Relaxed structures from a DFT study of atomic C adsorbed on Ru(0001) precovered with 3.9 CN per nm²

They can include metastable forms and reference structures, such as a clean host or a free molecule. Learned potentials proposed many of the starting structures, and made any amorphous part.

A slab (C5N4Ru64), relaxed in rev-vdW-DF2 with the first 32 atoms held:
73
Lattice="10.8425 0 0 -5.4212 9.3898 0 0 0 22.5" pbc="T T F"
Ru 0 1.565 6
Ru 2.711 1.565 6
Ru 5.421 1.565 6
Ru 8.132 1.565 6
Ru -1.355 3.912 6
Ru 1.355 3.912 6
Ru 4.066 3.912 6
Ru 6.777 3.912 6
Ru -2.711 6.26 6
Ru 0 6.26 6
Ru 2.711 6.26 6
Ru 5.421 6.26 6
Ru -4.066 8.607 6
Ru -1.355 8.607 6
Ru 1.355 8.607 6
Ru 4.066 8.607 6
Ru 1.355 0.783 8.138
Ru 4.066 0.783 8.138
Ru 6.777 0.783 8.138
Ru 9.487 0.783 8.138
Ru 0 3.13 8.138
Ru 2.711 3.13 8.138
Ru 5.421 3.13 8.138
Ru 8.132 3.13 8.138
Ru -1.355 5.477 8.138
Ru 1.355 5.477 8.138
Ru 4.066 5.477 8.138
Ru 6.777 5.477 8.138
Ru -2.711 7.825 8.138
Ru 0 7.825 8.138
Ru 2.711 7.825 8.138
Ru 5.421 7.825 8.138
Ru -1.353 3.904 10.249
Ru 5.429 6.251 10.224
Ru 0.001 1.574 10.262
Ru 2.715 1.565 10.275
Ru 5.427 1.568 10.282
Ru 8.136 1.565 10.268
Ru 1.364 3.911 10.27
Ru 4.058 3.902 10.269
Ru 6.781 3.905 10.252
Ru -2.71 6.273 10.273
Ru -0.005 6.274 10.278
Ru 2.72 6.26 10.276
Ru -4.067 8.604 10.28
Ru -1.355 8.606 10.261
Ru 1.354 8.622 10.27
Ru 4.09 8.593 10.29
Ru 9.518 0.825 12.333
Ru 1.317 0.865 12.339
Ru 2.719 3.124 12.321
Ru 5.423 3.123 12.338
Ru 4.04 5.424 12.328
Ru -1.349 5.458 12.325
Ru 1.372 5.473 12.316
Ru 6.78 5.454 12.326
Ru 2.687 7.806 12.336
Ru 4.061 0.885 12.387
Ru 6.799 0.851 12.383
Ru 8.112 3.119 12.36
Ru 0.026 3.167 12.35
Ru -2.743 7.793 12.387
Ru 0.07 7.796 12.449
Ru 5.433 7.823 12.55
C -1.431 8.639 13.406
C -1.58 3.808 13.819
C 5.407 6.273 13.768
C 1.508 8.927 13.848
C 5.432 9.264 13.865
N -0.582 4.396 14.247
N 5.374 5.132 14.248
N 1.522 7.771 14.288
N 0.027 0.962 14.414

A slab (C5N4Ru64), relaxed in rev-vdW-DF2 with the first 32 atoms held:
73
Lattice="10.8425 0 0 -5.4212 9.3898 0 0 0 22.5" pbc="T T F"
Ru 0 1.565 6
Ru 2.711 1.565 6
Ru 5.421 1.565 6
Ru 8.132 1.565 6
Ru -1.355 3.912 6
Ru 1.355 3.912 6
Ru 4.066 3.912 6
Ru 6.777 3.912 6
Ru -2.711 6.26 6
Ru 0 6.26 6
Ru 2.711 6.26 6
Ru 5.421 6.26 6
Ru -4.066 8.607 6
Ru -1.355 8.607 6
Ru 1.355 8.607 6
Ru 4.066 8.607 6
Ru 1.355 0.783 8.138
Ru 4.066 0.783 8.138
Ru 6.777 0.783 8.138
Ru 9.487 0.783 8.138
Ru 0 3.13 8.138
Ru 2.711 3.13 8.138
Ru 5.421 3.13 8.138
Ru 8.132 3.13 8.138
Ru -1.355 5.477 8.138
Ru 1.355 5.477 8.138
Ru 4.066 5.477 8.138
Ru 6.777 5.477 8.138
Ru -2.711 7.825 8.138
Ru 0 7.825 8.138
Ru 2.711 7.825 8.138
Ru 5.421 7.825 8.138
Ru 5.432 6.241 10.241
Ru -0.001 1.572 10.261
Ru 2.712 1.558 10.278
Ru 5.428 1.56 10.266
Ru 8.136 1.568 10.268
Ru -1.355 3.9 10.259
Ru 1.363 3.905 10.276
Ru 4.072 3.902 10.256
Ru 6.783 3.909 10.257
Ru -2.712 6.262 10.273
Ru -0.005 6.274 10.294
Ru 2.726 6.265 10.273
Ru -4.055 8.596 10.277
Ru -1.356 8.606 10.269
Ru 1.363 8.616 10.276
Ru 4.075 8.594 10.271
Ru 1.305 0.84 12.332
Ru 9.523 0.808 12.332
Ru 2.708 3.139 12.347
Ru 0.009 3.163 12.346
Ru -1.359 5.454 12.337
Ru 1.36 5.483 12.31
Ru 4.066 5.489 12.335
Ru 6.775 5.5 12.32
Ru 2.705 7.807 12.345
Ru 4.062 0.844 12.38
Ru 6.802 0.846 12.376
Ru 5.459 3.119 12.383
Ru 8.106 3.125 12.373
Ru -2.774 7.766 12.386
Ru 5.434 7.788 12.366
Ru 0.066 7.798 12.451
C -1.444 8.627 13.406
C -1.576 3.799 13.83
C 4.277 3.811 13.808
C 1.516 8.924 13.845
C 5.421 9.083 13.85
N -0.557 4.358 14.248
N 3.262 4.377 14.233
N -0.014 0.834 14.297
N 1.527 7.77 14.289

A slab (C5N4Ru64), relaxed in rev-vdW-DF2 with the first 32 atoms held:
73
Lattice="10.8425 0 0 -5.4212 9.3898 0 0 0 22.5" pbc="T T F"
Ru 0 1.565 6
Ru 2.711 1.565 6
Ru 5.421 1.565 6
Ru 8.132 1.565 6
Ru -1.355 3.912 6
Ru 1.355 3.912 6
Ru 4.066 3.912 6
Ru 6.777 3.912 6
Ru -2.711 6.26 6
Ru 0 6.26 6
Ru 2.711 6.26 6
Ru 5.421 6.26 6
Ru -4.066 8.607 6
Ru -1.355 8.607 6
Ru 1.355 8.607 6
Ru 4.066 8.607 6
Ru 1.355 0.783 8.138
Ru 4.066 0.783 8.138
Ru 6.777 0.783 8.138
Ru 9.487 0.783 8.138
Ru 0 3.13 8.138
Ru 2.711 3.13 8.138
Ru 5.421 3.13 8.138
Ru 8.132 3.13 8.138
Ru -1.355 5.477 8.138
Ru 1.355 5.477 8.138
Ru 4.066 5.477 8.138
Ru 6.777 5.477 8.138
Ru -2.711 7.825 8.138
Ru 0 7.825 8.138
Ru 2.711 7.825 8.138
Ru 5.421 7.825 8.138
Ru 5.415 1.549 10.24
Ru 0.009 1.563 10.272
Ru 2.726 1.575 10.251
Ru 8.131 1.564 10.264
Ru -1.358 3.915 10.258
Ru 1.363 3.923 10.279
Ru 4.069 3.9 10.273
Ru 6.79 3.896 10.272
Ru -2.707 6.269 10.272
Ru 0.002 6.26 10.265
Ru 2.714 6.269 10.297
Ru 5.416 6.255 10.262
Ru -4.068 8.601 10.269
Ru -1.353 8.6 10.263
Ru 1.365 8.608 10.266
Ru 4.07 8.604 10.277
Ru 1.403 0.775 12.324
Ru 4.045 0.767 12.335
Ru -0.014 3.118 12.345
Ru 5.448 3.113 12.346
Ru 1.376 5.465 12.327
Ru 4.075 5.451 12.35
Ru 6.747 5.508 12.349
Ru -2.698 7.816 12.322
Ru -0.016 7.788 12.346
Ru 6.744 0.829 12.356
Ru 9.494 0.838 12.371
Ru 8.158 3.096 12.363
Ru 2.698 3.166 12.379
Ru -1.356 5.515 12.366
Ru 5.507 7.784 12.375
Ru 2.645 7.781 12.459
C 4.161 8.627 13.393
C 2.701 1.823 13.827
C -1.348 4.186 13.823
C 1.189 8.92 13.832
C 5.456 4.379 13.858
N 2.737 0.661 14.246
N -1.333 3.031 14.265
N 5.382 5.511 14.318
N 1.177 7.766 14.28

A slab (C5N4Ru64), relaxed in rev-vdW-DF2 with the first 32 atoms held:
73
Lattice="10.8425 0 0 -5.4212 9.3898 0 0 0 22.5" pbc="T T F"
Ru 0 1.565 6
Ru 2.711 1.565 6
Ru 5.421 1.565 6
Ru 8.132 1.565 6
Ru -1.355 3.912 6
Ru 1.355 3.912 6
Ru 4.066 3.912 6
Ru 6.777 3.912 6
Ru -2.711 6.26 6
Ru 0 6.26 6
Ru 2.711 6.26 6
Ru 5.421 6.26 6
Ru -4.066 8.607 6
Ru -1.355 8.607 6
Ru 1.355 8.607 6
Ru 4.066 8.607 6
Ru 1.355 0.783 8.138
Ru 4.066 0.783 8.138
Ru 6.777 0.783 8.138
Ru 9.487 0.783 8.138
Ru 0 3.13 8.138
Ru 2.711 3.13 8.138
Ru 5.421 3.13 8.138
Ru 8.132 3.13 8.138
Ru -1.355 5.477 8.138
Ru 1.355 5.477 8.138
Ru 4.066 5.477 8.138
Ru 6.777 5.477 8.138
Ru -2.711 7.825 8.138
Ru 0 7.825 8.138
Ru 2.711 7.825 8.138
Ru 5.421 7.825 8.138
Ru -4.082 8.624 10.25
Ru 2.719 1.55 10.274
Ru -0.001 1.57 10.268
Ru 5.426 1.571 10.27
Ru 8.123 1.568 10.284
Ru -1.36 3.901 10.28
Ru 1.365 3.913 10.256
Ru 4.089 3.916 10.296
Ru 6.787 3.919 10.261
Ru -2.715 6.26 10.269
Ru 0.016 6.26 10.26
Ru 2.706 6.265 10.263
Ru 5.433 6.263 10.267
Ru -1.354 8.607 10.268
Ru 1.361 8.598 10.275
Ru 4.073 8.609 10.255
Ru 6.755 0.732 12.347
Ru 1.378 0.768 12.313
Ru 4.059 0.761 12.344
Ru 2.716 3.1 12.336
Ru -1.303 5.495 12.328
Ru 4.064 5.495 12.307
Ru 0.03 7.761 12.343
Ru 2.722 7.788 12.343
Ru 9.486 0.804 12.377
Ru 0.007 3.091 12.355
Ru 8.237 3.085 12.399
Ru 1.374 5.472 12.363
Ru 6.776 5.552 12.383
Ru -2.735 7.834 12.354
Ru 5.432 7.806 12.36
Ru 5.388 3.116 12.474
C 6.893 3.991 13.416
C 1.406 4.122 13.819
C 4.06 8.84 13.815
C 5.318 1.7 13.852
C -1.644 7.182 13.858
N 4.027 7.673 14.231
N 5.501 0.593 14.341
N 1.332 2.972 14.258
N -0.683 6.608 14.343
